Relaxed structures from a DFT study of these cases:
- MoCl5 adsorbed on a full inhibitor layer of butanal (bound by butanal → C4H7O* + ½ H2; 3.8 per nm²) on bare Ru(0001)
- the reaction MoCl5 → MoCl4* + Cl* at a full inhibitor layer of butanal (bound by butanal → C4H7O* + ½ H2; 3.8 per nm²) on bare Ru(0001)
- the reaction [C4H7O]* + MoCl5 → Cl* + [C4H7O]MoCl4* at a full inhibitor layer of butanal (bound by butanal → C4H7O* + ½ H2; 3.8 per nm²) on bare Ru(0001)
- the reaction MoCl5 → MoCl5* (between the inhibitors) at a full inhibitor layer of butanal (bound by butanal → C4H7O* + ½ H2; 3.8 per nm²) on bare Ru(0001)
- MoCl5 adsorbed on a full inhibitor layer of butanal (bound by butanal → C4H7O* + ½ H2; 3.8 per nm²), less one molecule per cell, on bare Ru(0001)
- the reaction MoCl5 → MoCl4* + Cl* at a full inhibitor layer of butanal (bound by butanal → C4H7O* + ½ H2; 3.8 per nm²), less one molecule per cell, on bare Ru(0001)

They can include metastable forms and reference structures, such as a clean host or a free molecule. Learned potentials proposed many of the starting structures, and made any amorphous part.

A slab (C24Cl5H42MoO6Ru100, net moment 1.7 μB), relaxed in r2SCAN+rVV10 with the first 50 atoms held:
178
Lattice="13.485 0 0 -6.7425 11.6784 0 0 0 27.5" pbc="T T F"
Ru 0 1.557 6
Ru 2.697 1.557 6
Ru 5.394 1.557 6
Ru 8.091 1.557 6
Ru 10.788 1.557 6
Ru -1.349 3.893 6
Ru 1.348 3.893 6
Ru 4.045 3.893 6
Ru 6.742 3.893 6
Ru 9.439 3.893 6
Ru -2.697 6.229 6
Ru 0 6.229 6
Ru 2.697 6.229 6
Ru 5.394 6.229 6
Ru 8.091 6.229 6
Ru -4.046 8.564 6
Ru -1.349 8.564 6
Ru 1.348 8.564 6
Ru 4.045 8.564 6
Ru 6.742 8.564 6
Ru -5.394 10.9 6
Ru -2.697 10.9 6
Ru 0 10.9 6
Ru 2.697 10.9 6
Ru 5.394 10.9 6
Ru 1.348 0.779 8.126
Ru 4.045 0.779 8.126
Ru 6.742 0.779 8.126
Ru 9.439 0.779 8.126
Ru 12.136 0.779 8.126
Ru 0 3.114 8.126
Ru 2.697 3.114 8.126
Ru 5.394 3.114 8.126
Ru 8.091 3.114 8.126
Ru 10.788 3.114 8.126
Ru -1.349 5.45 8.126
Ru 1.348 5.45 8.126
Ru 4.045 5.45 8.126
Ru 6.742 5.45 8.126
Ru 9.439 5.45 8.126
Ru -2.697 7.786 8.126
Ru 0 7.786 8.126
Ru 2.697 7.786 8.126
Ru 5.394 7.786 8.126
Ru 8.091 7.786 8.126
Ru -4.046 10.121 8.126
Ru -1.349 10.121 8.126
Ru 1.348 10.121 8.126
Ru 4.045 10.121 8.126
Ru 6.742 10.121 8.126
Ru 5.396 1.547 10.241
Ru 10.774 1.556 10.232
Ru 4.047 3.884 10.233
Ru 6.746 3.903 10.244
Ru 9.449 3.884 10.246
Ru -2.682 6.235 10.239
Ru 0.006 6.213 10.229
Ru 5.402 6.223 10.239
Ru 8.073 6.228 10.222
Ru -4.059 8.559 10.232
Ru -1.348 8.569 10.245
Ru 6.745 8.55 10.241
Ru -5.393 10.891 10.244
Ru 5.391 10.893 10.234
Ru 8.09 1.546 10.279
Ru -0.008 1.569 10.273
Ru 2.691 1.556 10.251
Ru -1.342 3.885 10.264
Ru 1.353 3.883 10.256
Ru 2.686 6.243 10.264
Ru 1.346 8.559 10.256
Ru 4.037 8.562 10.253
Ru -2.708 10.899 10.254
Ru 0.004 10.915 10.251
Ru 2.676 10.905 10.285
Ru 1.329 0.719 12.307
Ru 4.001 0.744 12.33
Ru 12.117 0.782 12.275
Ru 2.733 3.105 12.303
Ru 5.383 3.115 12.265
Ru 8.088 3.123 12.277
Ru 10.787 3.108 12.311
Ru -1.363 5.448 12.269
Ru 4.058 5.412 12.275
Ru 6.785 5.426 12.346
Ru 1.345 5.454 12.302
Ru 9.483 5.459 12.27
Ru -0.061 7.732 12.346
Ru -2.672 7.825 12.284
Ru 2.716 7.799 12.314
Ru 8.122 7.789 12.303
Ru -1.296 10.141 12.274
Ru 1.274 10.113 12.33
Ru 4.094 10.139 12.268
Ru 6.664 10.109 12.292
Ru -4.103 10.157 12.317
Ru 9.417 0.741 12.387
Ru 6.697 0.809 12.363
Ru 0.024 3.111 12.386
Ru 5.31 7.743 12.38
O 5.401 9.987 14.05
H 9.384 5.691 14.079
C 8.292 6.183 14.084
O -0.117 9.852 14.078
H 1.409 0.297 14.181
C 10.63 1.412 14.213
H 8.471 3.425 14.194
Cl 4.296 3.927 14.234
H -2.213 8.369 14.193
H 3.253 8.576 14.195
C -4.521 11.15 14.178
C 3.529 0.148 14.337
H 11.608 0.833 14.258
O 10.705 2.726 14.298
O 1.211 5.371 14.324
O 8.28 7.459 14.329
C -1.277 7.73 14.276
C 4.152 7.912 14.345
C -0.111 8.543 14.386
C 5.365 8.665 14.359
C 1.107 4.073 14.47
C 7.297 5.251 14.488
C 9.464 0.709 14.604
C -0.088 3.354 14.642
H 2.021 3.528 14.724
H -0.991 3.945 14.735
H -2.437 11.134 14.671
H -1.955 5.73 14.76
Cl 6.381 0.965 14.862
H 8.677 1.39 14.905
H 7.823 9.466 14.867
C 7.801 3.92 14.955
H 0.704 8.208 15.031
H 6.19 8.309 14.979
H 6.974 3.25 15.139
H 6.491 5.668 15.086
H 3.132 6.208 15.172
C -1.454 6.582 15.246
H 1.852 10.545 15.239
H 3.624 10.543 15.223
O 3.421 1.218 15.279
H -0.531 1.312 15.26
C -4.958 10.18 15.28
C 2.744 11.143 15.449
C 3.912 6.914 15.455
H -4.069 9.596 15.548
C 0.003 2.193 15.607
H -0.472 6.225 15.557
H 1.048 1.89 15.707
H 4.816 6.336 15.651
H 9.648 4.512 15.943
H -3.294 7.316 16.148
C 8.699 4.033 16.189
H 6.917 11.202 16.303
C -2.285 7.024 16.45
C -5.58 10.795 16.529
H 8.916 3.048 16.606
H 2.577 8.225 16.57
Mo 4.619 1.406 16.683
C 3.496 7.653 16.728
H -1.598 2.878 16.902
H -1.821 7.883 16.941
C 2.749 11.535 16.929
C -0.541 2.605 16.974
H 8.195 4.625 16.956
H -4.975 11.587 16.966
H 4.268 8.355 17.05
H 8.596 0.431 17.18
H 10.367 0.465 17.169
H -2.367 6.216 17.179
H -5.708 10.019 17.287
Cl 5.752 3.281 17.371
H 0.01 3.461 17.37
H 3.315 6.944 17.538
H 2.766 10.648 17.566
Cl -1.565 11.089 17.618
H -0.439 1.787 17.69
Cl 2.94 1.885 18.211

A slab (C24H42O6Ru100), relaxed in r2SCAN+rVV10 with the first 50 atoms held:
172
Lattice="13.485 0 0 -6.7425 11.6784 0 0 0 25" pbc="T T F"
Ru 0 1.557 6
Ru 2.697 1.557 6
Ru 5.394 1.557 6
Ru 8.091 1.557 6
Ru 10.788 1.557 6
Ru -1.349 3.893 6
Ru 1.348 3.893 6
Ru 4.045 3.893 6
Ru 6.742 3.893 6
Ru 9.439 3.893 6
Ru -2.697 6.229 6
Ru 0 6.229 6
Ru 2.697 6.229 6
Ru 5.394 6.229 6
Ru 8.091 6.229 6
Ru -4.046 8.564 6
Ru -1.349 8.564 6
Ru 1.348 8.564 6
Ru 4.045 8.564 6
Ru 6.742 8.564 6
Ru -5.394 10.9 6
Ru -2.697 10.9 6
Ru 0 10.9 6
Ru 2.697 10.9 6
Ru 5.394 10.9 6
Ru 1.348 0.779 8.126
Ru 4.045 0.779 8.126
Ru 6.742 0.779 8.126
Ru 9.439 0.779 8.126
Ru 12.136 0.779 8.126
Ru 0 3.114 8.126
Ru 2.697 3.114 8.126
Ru 5.394 3.114 8.126
Ru 8.091 3.114 8.126
Ru 10.788 3.114 8.126
Ru -1.349 5.45 8.126
Ru 1.348 5.45 8.126
Ru 4.045 5.45 8.126
Ru 6.742 5.45 8.126
Ru 9.439 5.45 8.126
Ru -2.697 7.786 8.126
Ru 0 7.786 8.126
Ru 2.697 7.786 8.126
Ru 5.394 7.786 8.126
Ru 8.091 7.786 8.126
Ru -4.046 10.121 8.126
Ru -1.349 10.121 8.126
Ru 1.348 10.121 8.126
Ru 4.045 10.121 8.126
Ru 6.742 10.121 8.126
Ru 5.388 1.56 10.245
Ru 10.784 1.559 10.234
Ru 1.35 3.887 10.24
Ru 9.447 3.879 10.246
Ru -2.695 6.232 10.245
Ru 0.006 6.215 10.233
Ru 5.396 6.213 10.236
Ru 8.075 6.236 10.229
Ru 6.75 8.549 10.244
Ru -1.353 8.563 10.24
Ru 1.343 8.558 10.248
Ru 4.037 8.565 10.247
Ru 0.002 10.898 10.225
Ru 5.392 10.893 10.245
Ru 8.093 1.545 10.256
Ru 0 1.563 10.279
Ru 2.687 1.554 10.254
Ru -1.35 3.884 10.272
Ru 4.043 3.884 10.251
Ru 6.731 3.905 10.256
Ru 2.683 6.236 10.251
Ru -4.064 8.573 10.268
Ru -5.389 10.884 10.273
Ru -2.706 10.895 10.256
Ru 2.681 10.902 10.289
Ru 1.324 0.735 12.3
Ru 4.063 0.81 12.293
Ru 6.743 0.807 12.264
Ru 12.133 0.781 12.28
Ru 2.706 3.105 12.312
Ru 5.386 3.117 12.277
Ru 8.062 3.092 12.266
Ru 10.768 3.097 12.337
Ru -1.373 5.445 12.276
Ru 1.369 5.449 12.303
Ru 4.054 5.42 12.272
Ru 9.452 5.438 12.284
Ru -2.679 7.806 12.289
Ru 2.71 7.793 12.304
Ru 8.11 7.768 12.333
Ru -1.281 10.139 12.273
Ru 1.275 10.125 12.317
Ru 4.099 10.132 12.276
Ru 6.669 10.116 12.314
Ru 9.412 0.743 12.394
Ru 0.019 3.092 12.381
Ru 6.741 5.395 12.376
Ru -0.065 7.747 12.361
Ru 5.31 7.735 12.359
Ru -4.065 10.149 12.389
H 9.218 5.464 14.132
C 8.158 5.998 14.107
O -0.194 9.928 14.112
O 5.325 9.924 14.085
C -1.255 7.722 14.241
H -2.239 8.286 14.2
H 3.203 8.392 14.198
O 4.101 0.787 14.339
C 10.472 1.472 14.317
C 1.281 3.914 14.259
O 1.355 5.224 14.321
O 8.176 7.29 14.34
C 4.15 7.776 14.282
H 1.625 0.164 14.371
H 11.434 0.906 14.426
O 10.558 2.79 14.353
H 8.201 3.288 14.369
H 2.268 3.357 14.362
C -0.131 8.601 14.374
C 5.321 8.596 14.357
C -4.493 10.921 14.412
C 7.095 5.132 14.517
H -1.729 5.617 14.512
C -3.107 11.254 14.472
C 9.29 0.727 14.605
C 0.106 3.17 14.583
H -0.748 3.794 14.83
H 3.745 5.683 14.782
H 8.432 1.338 14.877
H -2.416 10.508 14.883
H 6.544 3.11 14.992
C 7.428 3.757 15.021
H 6.154 8.237 14.964
H 0.687 8.301 15.03
H 6.317 5.635 15.076
C -1.342 6.48 15.099
H 1.824 10.463 15.149
H -0.274 1.094 15.154
H 7.51 9.576 15.172
H 3.58 10.626 15.19
C 4.011 6.633 15.27
H -0.34 6.187 15.418
C 2.643 11.135 15.416
C 0.243 1.987 15.519
H -4.336 9.073 15.458
C -4.993 9.945 15.453
H 1.301 1.715 15.6
H 4.973 6.483 15.762
H 1.977 7.014 15.896
H -3.291 6.922 15.95
C -2.28 6.677 16.286
C 2.97 6.949 16.338
C 8.036 3.785 16.424
H 8.962 4.363 16.425
H -1.365 2.599 16.832
H 8.266 2.778 16.777
H 3.202 7.896 16.834
C -5.053 10.566 16.848
C -0.301 2.358 16.899
H -2.328 5.773 16.896
H -1.927 7.498 16.917
H -5.785 11.373 16.888
C 2.572 11.449 16.912
H 7.339 4.247 17.128
H 2.941 6.162 17.095
H -4.084 10.977 17.143
H 8.364 0.246 17.168
H 10.12 0.448 17.208
H 0.217 3.235 17.296
H 2.66 10.538 17.508
H -0.179 1.54 17.612
H -5.343 9.816 17.587

A slab (C24Cl5H42MoO6Ru100, net moment 2.1 μB), relaxed in r2SCAN+rVV10 with the first 50 atoms held:
178
Lattice="13.485 0 0 -6.7425 11.6784 0 0 0 27.5" pbc="T T F"
Ru 0 1.557 6
Ru 2.697 1.557 6
Ru 5.394 1.557 6
Ru 8.091 1.557 6
Ru 10.788 1.557 6
Ru -1.349 3.893 6
Ru 1.348 3.893 6
Ru 4.045 3.893 6
Ru 6.742 3.893 6
Ru 9.439 3.893 6
Ru -2.697 6.229 6
Ru 0 6.229 6
Ru 2.697 6.229 6
Ru 5.394 6.229 6
Ru 8.091 6.229 6
Ru -4.046 8.564 6
Ru -1.349 8.564 6
Ru 1.348 8.564 6
Ru 4.045 8.564 6
Ru 6.742 8.564 6
Ru -5.394 10.9 6
Ru -2.697 10.9 6
Ru 0 10.9 6
Ru 2.697 10.9 6
Ru 5.394 10.9 6
Ru 1.348 0.779 8.126
Ru 4.045 0.779 8.126
Ru 6.742 0.779 8.126
Ru 9.439 0.779 8.126
Ru 12.136 0.779 8.126
Ru 0 3.114 8.126
Ru 2.697 3.114 8.126
Ru 5.394 3.114 8.126
Ru 8.091 3.114 8.126
Ru 10.788 3.114 8.126
Ru -1.349 5.45 8.126
Ru 1.348 5.45 8.126
Ru 4.045 5.45 8.126
Ru 6.742 5.45 8.126
Ru 9.439 5.45 8.126
Ru -2.697 7.786 8.126
Ru 0 7.786 8.126
Ru 2.697 7.786 8.126
Ru 5.394 7.786 8.126
Ru 8.091 7.786 8.126
Ru -4.046 10.121 8.126
Ru -1.349 10.121 8.126
Ru 1.348 10.121 8.126
Ru 4.045 10.121 8.126
Ru 6.742 10.121 8.126
Ru 8.09 1.553 10.244
Ru 10.801 1.557 10.227
Ru 4.042 3.892 10.24
Ru 9.439 3.891 10.235
Ru 0.003 6.227 10.232
Ru 5.392 6.22 10.248
Ru 8.086 6.234 10.224
Ru -1.357 8.566 10.236
Ru 6.738 8.552 10.248
Ru -5.387 10.902 10.244
Ru 2.692 10.886 10.228
Ru 5.378 10.901 10.23
Ru 0.004 1.564 10.264
Ru 2.698 1.554 10.259
Ru 5.395 1.555 10.259
Ru -1.347 3.875 10.273
Ru 1.347 3.886 10.26
Ru 6.725 3.897 10.272
Ru -2.696 6.231 10.275
Ru 2.696 6.229 10.256
Ru 1.361 8.549 10.255
Ru -4.04 8.561 10.265
Ru 4.026 8.552 10.258
Ru -2.695 10.899 10.269
Ru -0.015 10.905 10.254
Ru 12.127 0.74 12.283
Ru 1.352 0.786 12.28
Ru 6.77 0.77 12.297
Ru 2.751 3.12 12.3
Ru 5.321 3.135 12.304
Ru 8.136 3.128 12.25
Ru 10.717 3.124 12.303
Ru -1.306 5.428 12.296
Ru 1.286 5.468 12.301
Ru 4.02 5.467 12.27
Ru 9.43 5.454 12.273
Ru 0 7.778 12.271
Ru 5.391 7.807 12.294
Ru 8.076 7.754 12.305
Ru -4.08 10.115 12.297
Ru -1.325 10.112 12.31
Ru 1.35 10.111 12.261
Ru 6.769 10.138 12.254
Ru 4.049 10.153 12.269
Ru 4.01 0.756 12.403
Ru 9.372 0.758 12.351
Ru -0.019 3.075 12.397
Ru 6.727 5.389 12.391
Ru -2.688 7.759 12.379
Ru 2.728 7.794 12.465
O 9.296 3.023 14.053
O 3.993 3.159 14.077
O 0.057 5.428 14.073
H 7.264 1.305 14.2
C 7.842 5.908 14.209
H -0.451 7.736 14.233
C -1.39 8.376 14.176
C 8.266 0.801 14.302
H 8.846 5.429 14.332
O -1.206 9.684 14.283
Cl 4.807 11.212 14.294
C 9.351 1.721 14.383
C 4.302 1.899 14.43
C 0.414 4.189 14.445
O 7.872 7.265 14.378
C 3.977 7.377 14.413
O 5.233 7.918 14.354
Cl -5.624 10.19 14.437
C 3.395 0.844 14.595
H 2.337 1.124 14.556
C 6.704 5.15 14.589
C -2.591 7.737 14.598
C -0.464 3.121 14.651
H -1.528 3.365 14.67
H 3.945 6.321 14.717
C 2.859 8.201 14.666
H 1.433 4.107 14.835
H 3.137 9.241 14.797
H 5.278 1.793 14.901
H 6.987 3.02 14.872
H -2.246 5.602 14.877
H 5.881 5.786 14.877
H -3.336 8.453 14.94
H 0.879 10.509 14.878
H 10.195 1.447 15.013
H -0.159 1.038 15.19
C 1.482 11.33 15.283
C -2.577 6.478 15.442
H 1.506 6.708 15.412
H 0.881 8.349 15.438
H -3.31 10.506 15.399
H 2.496 10.961 15.44
C 6.778 3.911 15.461
C -0.02 2.036 15.604
C 1.776 7.748 15.608
C -2.991 11.511 15.657
H -1.904 11.454 15.738
H 1.053 2.151 15.788
H -3.601 6.291 15.765
Mo 6.73 8.337 15.822
H 5.784 3.778 15.894
H 8.827 4.014 16.189
H -0.653 6.717 16.427
H 6.674 0.577 16.508
C 7.646 0.092 16.628
C 7.811 4.017 16.585
C -1.709 6.642 16.69
H 11.639 2.001 16.783
H 2.039 0.195 16.944
C -0.77 2.136 16.931
C 3.13 0.235 16.993
Cl 5.534 9.917 17.037
H 8.315 0.803 17.118
C 2.21 7.931 17.064
H 7.662 4.927 17.165
Cl 5.707 6.692 17.161
H -1.994 7.54 17.243
Cl 8.6 8.41 17.195
H 3.424 1.248 17.282
H 7.711 3.166 17.263
H 3.078 7.316 17.301
H 2.489 8.968 17.262
H 0.769 10.914 17.29
H -0.617 3.111 17.399
H -1.835 5.785 17.355
H -0.435 1.36 17.62
H 1.393 7.662 17.738
H -3.299 11.224 17.779

A slab (C20Cl5H35MoO5Ru100, net moment 0.7 μB), relaxed in r2SCAN+rVV10 with the first 50 atoms held:
166
Lattice="13.485 0 0 -6.7425 11.6784 0 0 0 25" pbc="T T F"
Ru 0 1.557 6
Ru 2.697 1.557 6
Ru 5.394 1.557 6
Ru 8.091 1.557 6
Ru 10.788 1.557 6
Ru -1.349 3.893 6
Ru 1.348 3.893 6
Ru 4.045 3.893 6
Ru 6.742 3.893 6
Ru 9.439 3.893 6
Ru -2.697 6.229 6
Ru 0 6.229 6
Ru 2.697 6.229 6
Ru 5.394 6.229 6
Ru 8.091 6.229 6
Ru -4.046 8.564 6
Ru -1.349 8.564 6
Ru 1.348 8.564 6
Ru 4.045 8.564 6
Ru 6.742 8.564 6
Ru -5.394 10.9 6
Ru -2.697 10.9 6
Ru 0 10.9 6
Ru 2.697 10.9 6
Ru 5.394 10.9 6
Ru 1.348 0.779 8.126
Ru 4.045 0.779 8.126
Ru 6.742 0.779 8.126
Ru 9.439 0.779 8.126
Ru 12.136 0.779 8.126
Ru 0 3.114 8.126
Ru 2.697 3.114 8.126
Ru 5.394 3.114 8.126
Ru 8.091 3.114 8.126
Ru 10.788 3.114 8.126
Ru -1.349 5.45 8.126
Ru 1.348 5.45 8.126
Ru 4.045 5.45 8.126
Ru 6.742 5.45 8.126
Ru 9.439 5.45 8.126
Ru -2.697 7.786 8.126
Ru 0 7.786 8.126
Ru 2.697 7.786 8.126
Ru 5.394 7.786 8.126
Ru 8.091 7.786 8.126
Ru -4.046 10.121 8.126
Ru -1.349 10.121 8.126
Ru 1.348 10.121 8.126
Ru 4.045 10.121 8.126
Ru 6.742 10.121 8.126
Ru 8.089 1.548 10.25
Ru -0.01 1.573 10.243
Ru 2.699 1.566 10.237
Ru 10.789 1.553 10.231
Ru 6.738 3.898 10.235
Ru 9.435 3.892 10.246
Ru 5.384 6.22 10.25
Ru 8.097 6.233 10.199
Ru -1.357 8.564 10.234
Ru 6.744 8.556 10.232
Ru -5.401 10.889 10.241
Ru -2.697 10.904 10.247
Ru 2.695 10.907 10.248
Ru 5.389 10.904 10.247
Ru 5.388 1.546 10.261
Ru -1.345 3.886 10.259
Ru 1.355 3.89 10.271
Ru 4.05 3.894 10.284
Ru -2.706 6.238 10.264
Ru 0.009 6.224 10.253
Ru 2.693 6.238 10.284
Ru -4.032 8.558 10.265
Ru 1.367 8.551 10.257
Ru 4.036 8.552 10.265
Ru -0.009 10.911 10.267
Ru 1.32 0.741 12.263
Ru 6.735 0.765 12.287
Ru 12.153 0.765 12.27
Ru 0.008 3.098 12.344
Ru 2.719 3.085 12.326
Ru 5.425 3.087 12.331
Ru 8.09 3.092 12.261
Ru 10.797 3.078 12.29
Ru -1.365 5.441 12.272
Ru 1.325 5.446 12.328
Ru 9.405 5.432 12.31
Ru 6.786 5.474 12.322
Ru -0.006 7.783 12.269
Ru 5.441 7.802 12.295
Ru 8.06 7.799 12.29
Ru -4.065 10.11 12.288
Ru -1.338 10.129 12.312
Ru 1.349 10.112 12.279
Ru 4.06 10.148 12.285
Ru 6.731 10.128 12.256
Ru 3.985 0.772 12.369
Ru 9.395 0.784 12.379
Ru 4.02 5.471 12.356
Ru -2.681 7.746 12.368
Ru 2.663 7.831 12.429
C 2.574 0.337 14.122
H 1.469 0.684 14.101
H -0.293 8.017 14.132
C -1.334 8.511 14.162
O 2.954 2.689 14.333
O 10.735 2.742 14.266
H 1.551 9.626 14.309
H -4.175 9.785 14.251
O 4.079 10.145 14.325
C 8.772 1.398 14.413
C 10.184 1.538 14.394
H 8.295 2.388 14.424
H -0.936 3.783 14.44
O 1.275 5.261 14.402
Cl 6.776 7.914 14.446
O -1.311 9.803 14.352
C 3.371 1.457 14.505
C -2.337 7.566 14.546
C 2.149 8.688 14.453
C 3.545 8.973 14.518
C 0.015 3.255 14.578
Cl 8.78 5.104 14.643
Mo 6.326 5.387 14.594
H -0.803 6.096 14.6
H 10.797 0.747 14.841
Cl 5.924 3.043 14.75
H -2.421 5.405 14.75
Cl 3.984 5.635 14.765
C -4.078 10.717 14.887
H 7.101 0.169 15.04
H -0.638 1.239 14.964
C 0.986 4.197 15.007
C -1.797 6.248 15.049
H 4.175 8.218 14.997
H -3.201 7.955 15.081
H 4.187 1.296 15.215
H -3.076 10.621 15.306
C 8.113 0.439 15.373
H 0.763 7.283 15.407
H 1.953 11.196 15.387
C -0.14 2.056 15.497
H -6.162 10.687 15.516
H 0.857 1.683 15.748
C 1.614 7.912 15.651
H 1.521 4.039 15.955
H 2.392 7.22 15.976
C -5.163 10.595 15.952
H 0.432 9.525 16.509
H -5.106 9.631 16.458
H 11.605 2.774 16.579
C -1.666 6.223 16.572
H -5.041 11.386 16.696
C 8.069 1.029 16.784
H 7.533 1.979 16.804
C -0.892 2.36 16.791
C 1.252 8.86 16.793
H -1.173 5.309 16.906
Cl 6.65 5.718 16.949
H -1.09 7.079 16.931
H -2.657 6.258 17.031
H 9.082 1.211 17.15
H 2.105 9.481 17.079
H 12.47 1.457 17.393
H -0.346 3.087 17.397
H 7.576 0.342 17.475
H 0.943 8.294 17.673

A slab (C20Cl5H35MoO5Ru100, net moment 1.8 μB), relaxed in r2SCAN+rVV10 with the first 50 atoms held:
166
Lattice="13.485 0 0 -6.7425 11.6784 0 0 0 25" pbc="T T F"
Ru 0 1.557 6
Ru 2.697 1.557 6
Ru 5.394 1.557 6
Ru 8.091 1.557 6
Ru 10.788 1.557 6
Ru -1.349 3.893 6
Ru 1.348 3.893 6
Ru 4.045 3.893 6
Ru 6.742 3.893 6
Ru 9.439 3.893 6
Ru -2.697 6.229 6
Ru 0 6.229 6
Ru 2.697 6.229 6
Ru 5.394 6.229 6
Ru 8.091 6.229 6
Ru -4.046 8.564 6
Ru -1.349 8.564 6
Ru 1.348 8.564 6
Ru 4.045 8.564 6
Ru 6.742 8.564 6
Ru -5.394 10.9 6
Ru -2.697 10.9 6
Ru 0 10.9 6
Ru 2.697 10.9 6
Ru 5.394 10.9 6
Ru 1.348 0.779 8.126
Ru 4.045 0.779 8.126
Ru 6.742 0.779 8.126
Ru 9.439 0.779 8.126
Ru 12.136 0.779 8.126
Ru 0 3.114 8.126
Ru 2.697 3.114 8.126
Ru 5.394 3.114 8.126
Ru 8.091 3.114 8.126
Ru 10.788 3.114 8.126
Ru -1.349 5.45 8.126
Ru 1.348 5.45 8.126
Ru 4.045 5.45 8.126
Ru 6.742 5.45 8.126
Ru 9.439 5.45 8.126
Ru -2.697 7.786 8.126
Ru 0 7.786 8.126
Ru 2.697 7.786 8.126
Ru 5.394 7.786 8.126
Ru 8.091 7.786 8.126
Ru -4.046 10.121 8.126
Ru -1.349 10.121 8.126
Ru 1.348 10.121 8.126
Ru 4.045 10.121 8.126
Ru 6.742 10.121 8.126
Ru 2.686 1.561 10.238
Ru 5.401 1.561 10.24
Ru 10.787 1.561 10.239
Ru 4.049 3.883 10.245
Ru 2.687 6.231 10.226
Ru -1.353 8.561 10.227
Ru 6.746 8.566 10.234
Ru -5.403 10.903 10.25
Ru -2.685 10.888 10.235
Ru -0.011 10.894 10.244
Ru 2.709 10.906 10.245
Ru -0.003 1.567 10.265
Ru 8.097 1.565 10.252
Ru -1.348 3.884 10.267
Ru 1.33 3.886 10.259
Ru 6.742 3.887 10.29
Ru 9.436 3.877 10.272
Ru -2.704 6.238 10.258
Ru -0.007 6.205 10.255
Ru 5.397 6.235 10.251
Ru 8.087 6.228 10.264
Ru -4.04 8.557 10.266
Ru 1.358 8.565 10.252
Ru 4.045 8.569 10.253
Ru 5.387 10.897 10.259
Ru 4.005 0.747 12.328
Ru 1.373 0.788 12.284
Ru 6.748 0.758 12.281
Ru 12.117 0.758 12.304
Ru 2.746 3.114 12.283
Ru 5.316 3.124 12.327
Ru 8.096 3.121 12.34
Ru 10.809 3.112 12.287
Ru -1.357 5.435 12.289
Ru 6.73 5.442 12.302
Ru 9.44 5.449 12.292
Ru 1.357 5.456 12.293
Ru 4.031 5.473 12.267
Ru -0.001 7.764 12.292
Ru 2.694 7.786 12.31
Ru 8.098 7.777 12.308
Ru -4.04 10.12 12.276
Ru -1.319 10.1 12.306
Ru 1.385 10.108 12.273
Ru 4.034 10.121 12.283
Ru 6.738 10.116 12.309
Ru 9.372 0.791 12.399
Ru -2.692 7.751 12.367
Ru 5.418 7.769 12.357
Ru -0.054 3.1 12.502
O 3.885 2.882 14.12
C -1.296 8.387 14.138
C 8.168 0.472 14.208
H 7.04 0.675 14.199
H 1.917 1.122 14.245
Cl 2.723 6.239 14.186
H -0.291 7.796 14.202
H 7.78 8.03 14.222
C 6.712 8.493 14.202
C 2.927 0.639 14.264
H 11.702 0.584 14.258
O 8.272 2.879 14.347
O -1.199 9.69 14.302
O 6.654 9.792 14.343
C 3.995 1.573 14.404
H 9.337 5.317 14.367
H 6.9 5.782 14.446
H -4.226 10.183 14.385
C 8.855 1.701 14.478
C -0.927 2.615 14.478
H -1.552 5.653 14.478
C -2.443 7.627 14.541
C 5.68 7.575 14.547
H 1.429 9.98 14.519
C 0.331 3.273 14.651
H -0.068 0.663 14.75
H -1.798 3.218 14.758
C 12.457 1.163 14.879
H 1.187 2.661 14.911
H 4.853 1.298 15.019
H 5.232 5.518 15.002
H 4.816 8.027 15.034
C 1.721 10.919 15.041
C -3.79 11.01 15.012
H 9.739 1.665 15.117
C -2.27 6.242 15.095
C 6.07 6.214 15.067
H -3.198 8.223 15.053
O 0.4 4.517 15.225
H -2.757 10.716 15.185
H 2.806 10.842 15.18
C 9.924 5.49 15.298
H 10.08 4.501 15.73
H 9.252 6.044 15.956
H -1.748 6.315 16.058
H -0.085 10.98 16.23
H -5.629 11.261 16.159
C 12.008 0.968 16.331
C -4.578 11.025 16.317
C 0.995 10.955 16.382
H 11.066 1.476 16.547
C 6.566 6.279 16.512
H 7.397 6.98 16.614
Cl 0.608 7.325 16.558
H 5.147 11.584 16.553
H -4.523 10.047 16.8
H 8.033 0.167 16.944
H 6.886 5.296 16.86
H 2.583 0.093 16.994
H -0.716 1.386 16.994
Mo 1.034 4.992 16.961
H 1.228 10.069 16.971
H 5.758 6.623 17.159
Cl 1.595 2.703 17.371
Cl 3.186 5.52 17.534
Cl -0.629 4.908 18.499
